Relaxed structures from a DFT study of a free-standing 1.98 nm thick (110) film of CuAl2 (I4/mcm); 19 atomic layers, both faces Al-terminated and cut 0.77 Å above the next Cu layer

They can include metastable forms, forms that only their symmetry keeps from distorting, and reference structures, such as a clean host or a free molecule. Many lattices were held, and may come from another functional.

A film (18 Al and 10 Cu atoms), relaxed in PBEsol:
28
Lattice="4.7938 0 0 2.3969 4.2391 0 0 0 33.5" pbc="T T F"
Al 4.794 2.12 7.73
Cu 1.198 0 8.257
Cu 3.595 0 8.257
Al 2.397 2.12 8.969
Al 4.794 0.745 10.377
Al 4.794 3.494 10.377
Al 2.397 2.12 11.679
Cu 1.198 0 12.497
Cu 3.595 0 12.497
Al 4.794 2.12 13.274
Al 2.397 0.772 14.618
Al 2.397 3.467 14.618
Al 4.794 2.12 15.988
Cu 1.198 0 16.75
Cu 3.595 0 16.75
Al 2.397 2.12 17.512
Al 4.794 0.772 18.882
Al 4.794 3.467 18.882
Al 2.397 2.12 20.226
Cu 1.198 0 21.003
Cu 3.595 0 21.003
Al 4.794 2.12 21.821
Al 2.397 0.745 23.123
Al 2.397 3.494 23.123
Al 4.794 2.12 24.531
Cu 1.198 0 25.243
Cu 3.595 0 25.243
Al 2.397 2.12 25.77

A film (18 Al and 10 Cu atoms), relaxed in r2SCAN:
28
Lattice="4.7938 0 0 2.3969 4.2391 0 0 0 33.5" pbc="T T F"
Al 4.794 2.12 7.808
Cu 1.198 0 8.292
Cu 3.595 0 8.292
Al 2.397 2.12 9.004
Al 4.794 0.748 10.406
Al 4.794 3.491 10.406
Al 2.397 2.12 11.725
Cu 1.198 0 12.518
Cu 3.595 0 12.518
Al 4.794 2.12 13.283
Al 2.397 0.774 14.629
Al 2.397 3.465 14.629
Al 4.794 2.12 15.984
Cu 1.198 0 16.75
Cu 3.595 0 16.75
Al 2.397 2.12 17.516
Al 4.794 0.774 18.871
Al 4.794 3.465 18.871
Al 2.397 2.12 20.217
Cu 1.198 0 20.982
Cu 3.595 0 20.982
Al 4.794 2.12 21.775
Al 2.397 0.748 23.094
Al 2.397 3.491 23.094
Al 4.794 2.12 24.496
Cu 1.198 0 25.208
Cu 3.595 0 25.208
Al 2.397 2.12 25.692
